Relaxed surfaces of VW8O25 (P-1)

Miller indices refer to the conventional cell with roughly a = 12.2 Å, b = 7.6 Å, c = 10.2 Å, alpha = 90.2°, beta = 99.0°, gamma = 90.0°. A slab's termination, or an adsorbate's site, needn't be the most stable one. Unless it was free, the lattice is the bulk crystal's, which may come from another functional.

A (100) slab (50 O, 2 V and 16 W atoms, net moment 2.1 μB), relaxed in RPBE with the first 40 atoms held:
68
Lattice="7.7266 0 0 -0.0377 10.331 0 0 0 27.6478" pbc="T T F"
O 1.891 5.808 10.352
O 5.761 5.812 10.358
W 1.758 4.004 10.683
O 3.806 4.01 10.815
O 7.682 3.999 10.824
W 5.617 4.058 10.773
O 1.926 1.91 11.14
O 5.783 1.818 11.239
O 5.756 8.041 11.907
O 1.895 8.088 11.922
O 1.932 3.897 12.743
O 5.78 3.872 12.696
W 6.034 1.741 13.118
O 0.054 1.823 13.148
O 3.84 1.84 13.131
V 2.2 1.894 13.065
O 1.955 0.022 13.45
O 5.798 0.009 13.482
W 5.756 8.223 13.837
O 3.827 8.408 13.824
O 7.69 8.408 13.824
W 1.897 8.593 13.811
O 1.893 6.476 14.165
O 5.736 6.463 14.198
O 3.851 4.645 14.517
W 1.658 4.744 14.53
O 7.637 4.662 14.5
V 5.491 4.59 14.583
O 5.759 2.588 14.905
O 1.911 2.612 14.952
O 5.758 8.728 15.725
O 1.897 8.774 15.741
O 1.908 4.667 16.409
O 5.765 4.575 16.508
O 0.009 2.486 16.823
O 3.885 2.475 16.833
W 2.074 2.427 16.875
W 5.933 2.481 16.965
O 1.93 0.673 17.29
O 5.8 0.676 17.296
O 1.927 1.006 7.315
O 5.801 1.039 7.272
W 1.94 1.131 9.018
W 5.804 1.157 8.972
O 1.88 3.208 9.038
O 5.763 3.164 9.14
O 7.713 1.149 9.244
O 3.864 1.155 9.237
O 1.894 9.53 9.501
O 5.752 9.54 9.482
O 3.828 7.683 9.905
O 7.691 7.687 9.904
W 5.77 7.816 10.148
W 1.907 7.797 10.177
W 1.884 9 17.499
W 5.746 9.019 17.471
O 3.825 9.133 17.743
O 7.689 9.129 17.744
O 5.76 7.286 18.146
O 1.901 7.276 18.166
O 3.828 5.33 18.411
O 7.705 5.336 18.403
O 1.928 3.32 18.508
O 5.811 3.276 18.609
W 5.751 5.354 18.629
W 1.887 5.328 18.676
O 5.764 5.478 20.333
O 1.891 5.445 20.376

A (100) slab with H added as an adsorbate (1 H, 50 O, 2 V and 16 W atoms, net moment 1.3 μB), relaxed in RPBE with the first 51 atoms held:
69
Lattice="7.7266 0 0 -0.0377 10.331 0 0 0 27.6478" pbc="T T F"
O 5.801 1.039 6.022
O 1.927 1.007 6.065
W 5.804 1.157 7.722
W 1.94 1.131 7.768
O 1.88 3.209 7.788
O 5.763 3.164 7.89
O 7.713 1.149 7.994
O 3.864 1.155 7.987
O 5.752 9.54 8.232
O 1.894 9.53 8.251
O 3.828 7.683 8.655
O 7.691 7.687 8.654
W 1.907 7.797 8.927
W 5.77 7.816 8.898
O 1.891 5.808 9.102
O 5.761 5.812 9.108
W 1.758 4.004 9.433
W 5.617 4.058 9.523
O 3.806 4.01 9.565
O 7.682 3.999 9.574
O 1.926 1.91 9.89
O 5.783 1.818 9.989
O 5.756 8.041 10.657
O 1.895 8.088 10.672
O 5.78 3.872 11.446
O 1.932 3.897 11.493
V 2.2 1.894 11.815
W 6.034 1.741 11.868
O 0.054 1.823 11.898
O 3.84 1.84 11.881
O 1.955 0.022 12.2
O 5.798 0.009 12.232
W 5.756 8.223 12.587
O 3.827 8.408 12.574
O 7.69 8.408 12.574
W 1.897 8.593 12.561
O 1.893 6.476 12.915
O 5.736 6.463 12.948
O 3.851 4.645 13.267
V 5.491 4.59 13.333
W 1.658 4.744 13.28
O 7.637 4.662 13.25
O 1.911 2.612 13.702
O 5.759 2.588 13.655
O 5.758 8.728 14.475
O 1.897 8.774 14.491
O 1.908 4.667 15.159
O 5.765 4.575 15.258
W 2.074 2.427 15.625
O 0.009 2.486 15.573
O 3.885 2.475 15.583
W 5.926 2.466 15.708
O 5.805 0.659 16.109
O 1.946 0.654 16.16
W 5.752 9.012 16.221
W 1.888 8.996 16.251
O 3.838 9.084 16.52
O 7.687 9.092 16.516
O 5.774 7.164 16.718
O 1.9 7.231 16.901
O 3.853 5.301 17.145
W 5.772 5.32 17.146
O 7.678 5.304 17.213
O 1.935 3.33 17.251
O 5.799 3.253 17.351
W 1.911 5.336 17.414
O 5.724 5.475 19.049
O 1.963 5.462 19.119
H 4.882 5.333 19.515

A (100) slab with H added as an adsorbate (1 H, 50 O, 2 V and 16 W atoms, net moment 2 μB), relaxed in RPBE with the first 51 atoms held:
69
Lattice="7.7266 0 0 -0.0377 10.331 0 0 0 27.6478" pbc="T T F"
O 5.801 1.039 6.022
O 1.927 1.007 6.065
W 5.804 1.157 7.722
W 1.94 1.131 7.768
O 1.88 3.209 7.788
O 5.763 3.164 7.89
O 7.713 1.149 7.994
O 3.864 1.155 7.987
O 5.752 9.54 8.232
O 1.894 9.53 8.251
O 3.828 7.683 8.655
O 7.691 7.687 8.654
W 1.907 7.797 8.927
W 5.77 7.816 8.898
O 1.891 5.808 9.102
O 5.761 5.812 9.108
W 1.758 4.004 9.433
W 5.617 4.058 9.523
O 3.806 4.01 9.565
O 7.682 3.999 9.574
O 1.926 1.91 9.89
O 5.783 1.818 9.989
O 5.756 8.041 10.657
O 1.895 8.088 10.672
O 5.78 3.872 11.446
O 1.932 3.897 11.493
V 2.2 1.894 11.815
W 6.034 1.741 11.868
O 0.054 1.823 11.898
O 3.84 1.84 11.881
O 1.955 0.022 12.2
O 5.798 0.009 12.232
W 5.756 8.223 12.587
O 3.827 8.408 12.574
O 7.69 8.408 12.574
W 1.897 8.593 12.561
O 1.893 6.476 12.915
O 5.736 6.463 12.948
O 3.851 4.645 13.267
V 5.491 4.59 13.333
W 1.658 4.744 13.28
O 7.637 4.662 13.25
O 1.911 2.612 13.702
O 5.759 2.588 13.655
O 5.758 8.728 14.475
O 1.897 8.774 14.491
O 1.908 4.667 15.159
O 5.765 4.575 15.258
W 2.074 2.427 15.625
O 0.009 2.486 15.573
O 3.885 2.475 15.583
W 5.938 2.65 15.743
O 1.904 0.686 15.941
O 5.8 0.687 16.193
W 5.644 9.116 16.208
W 1.766 8.902 16.381
O 3.823 9.095 16.407
O 7.663 9.086 16.493
O 1.89 7.21 16.996
O 5.745 7.36 16.982
O 7.689 5.359 17.238
O 1.912 3.306 17.313
O 3.835 5.345 17.25
O 5.829 3.388 17.398
W 1.85 5.236 17.511
W 5.717 5.492 17.504
H 1.983 9.746 17.891
O 1.873 5.352 19.207
O 5.748 5.624 19.199

A (100) slab with OH added as an adsorbate (1 H, 51 O, 2 V and 16 W atoms, net moment 2 μB), relaxed in RPBE with the first 51 atoms held:
70
Lattice="7.7266 0 0 -0.0377 10.331 0 0 0 27.6478" pbc="T T F"
O 5.801 1.039 6.022
O 1.927 1.007 6.065
W 5.804 1.157 7.722
W 1.94 1.131 7.768
O 1.88 3.209 7.788
O 5.763 3.164 7.89
O 7.713 1.149 7.994
O 3.864 1.155 7.987
O 5.752 9.54 8.232
O 1.894 9.53 8.251
O 3.828 7.683 8.655
O 7.691 7.687 8.654
W 1.907 7.797 8.927
W 5.77 7.816 8.898
O 1.891 5.808 9.102
O 5.761 5.812 9.108
W 1.758 4.004 9.433
W 5.617 4.058 9.523
O 3.806 4.01 9.565
O 7.682 3.999 9.574
O 1.926 1.91 9.89
O 5.783 1.818 9.989
O 5.756 8.041 10.657
O 1.895 8.088 10.672
O 5.78 3.872 11.446
O 1.932 3.897 11.493
V 2.2 1.894 11.815
W 6.034 1.741 11.868
O 0.054 1.823 11.898
O 3.84 1.84 11.881
O 1.955 0.022 12.2
O 5.798 0.009 12.232
W 5.756 8.223 12.587
O 3.827 8.408 12.574
O 7.69 8.408 12.574
W 1.897 8.593 12.561
O 1.893 6.476 12.915
O 5.736 6.463 12.948
O 3.851 4.645 13.267
V 5.491 4.59 13.333
W 1.658 4.744 13.28
O 7.637 4.662 13.25
O 1.911 2.612 13.702
O 5.759 2.588 13.655
O 5.758 8.728 14.475
O 1.897 8.774 14.491
O 1.908 4.667 15.159
O 5.765 4.575 15.258
W 2.074 2.427 15.625
O 0.009 2.486 15.573
O 3.885 2.475 15.583
W 5.938 2.644 15.748
O 1.918 0.681 15.958
O 5.806 0.701 16.198
W 5.699 9.116 16.202
W 1.82 8.947 16.388
O 3.846 9.117 16.411
O 7.66 9.084 16.414
O 1.885 7.154 16.769
O 5.749 7.367 16.99
O 3.843 5.351 17.211
O 7.67 5.356 17.207
O 1.916 3.319 17.293
O 5.823 3.38 17.401
W 1.831 5.282 17.431
W 5.702 5.495 17.49
O 1.877 9.544 18.209
H 2.571 10.083 18.616
O 1.876 5.47 19.125
O 5.733 5.614 19.187

A (100) slab (50 O, 2 V and 16 W atoms, net moment 2 μB), relaxed in RPBE with the first 51 atoms held:
68
Lattice="7.7266 0 0 -0.0377 10.331 0 0 0 27.6478" pbc="T T F"
O 5.801 1.039 6.022
O 1.927 1.007 6.065
W 5.804 1.157 7.722
W 1.94 1.131 7.768
O 1.88 3.209 7.788
O 5.763 3.164 7.89
O 7.713 1.149 7.994
O 3.864 1.155 7.987
O 5.752 9.54 8.232
O 1.894 9.53 8.251
O 3.828 7.683 8.655
O 7.691 7.687 8.654
W 1.907 7.797 8.927
W 5.77 7.816 8.898
O 1.891 5.808 9.102
O 5.761 5.812 9.108
W 1.758 4.004 9.433
W 5.617 4.058 9.523
O 3.806 4.01 9.565
O 7.682 3.999 9.574
O 1.926 1.91 9.89
O 5.783 1.818 9.989
O 5.756 8.041 10.657
O 1.895 8.088 10.672
O 5.78 3.872 11.446
O 1.932 3.897 11.493
V 2.2 1.894 11.815
W 6.034 1.741 11.868
O 0.054 1.823 11.898
O 3.84 1.84 11.881
O 1.955 0.022 12.2
O 5.798 0.009 12.232
W 5.756 8.223 12.587
O 3.827 8.408 12.574
O 7.69 8.408 12.574
W 1.897 8.593 12.561
O 1.893 6.476 12.915
O 5.736 6.463 12.948
O 3.851 4.645 13.267
V 5.491 4.59 13.333
W 1.658 4.744 13.28
O 7.637 4.662 13.25
O 1.911 2.612 13.702
O 5.759 2.588 13.655
O 5.758 8.728 14.475
O 1.897 8.774 14.491
O 1.908 4.667 15.159
O 5.765 4.575 15.258
W 2.074 2.427 15.625
O 0.009 2.486 15.573
O 3.885 2.475 15.583
W 5.931 2.638 15.752
O 1.939 0.671 16.206
O 5.804 0.719 16.219
W 1.89 9.017 16.249
W 5.752 9.123 16.211
O -0.027 9.148 16.432
O 3.823 9.15 16.433
O 1.907 7.307 16.962
O 5.766 7.4 17.003
O 1.939 3.355 17.241
O 3.85 5.399 17.194
O 7.7 5.407 17.183
O 5.832 3.397 17.399
W 1.9 5.356 17.44
W 5.764 5.499 17.472
O 1.898 5.431 19.14
O 5.771 5.606 19.17
